Relaxed structures from a DFT study of gaseous Al(OEt); name: ethoxoaluminium

They can include metastable forms and fragments. An ion may have rearranged or come apart. Learned potentials proposed many of the starting structures.

The neutral form of Al(OEt) (1 Al, 2 C, 5 H and 1 O atoms, singlet), relaxed in ωB97X-D3(BJ):
9
pbc="F F F"
Al -0.772 -2.88 -0.289
C -0.409 0.947 0.014
C 0.627 -0.164 0.065
O 0.032 -1.422 -0.091
H -0.931 0.937 -0.946
H -1.146 0.818 0.81
H 0.069 1.923 0.139
H 1.372 -0.021 -0.726
H 1.159 -0.138 1.024

The cation of Al(OEt) (1 Al, 2 C, 5 H and 1 O atoms, charge +1, doublet), relaxed in ωB97X-D3(BJ):
9
pbc="F F F"
Al -0.799 -2.776 -0.437
C -0.404 0.899 0.274
C 0.633 -0.112 -0.151
O 0.03 -1.417 -0.308
H -1.191 0.995 -0.477
H -0.848 0.629 1.234
H 0.075 1.875 0.387
H 1.081 0.136 -1.113
H 1.423 -0.229 0.592
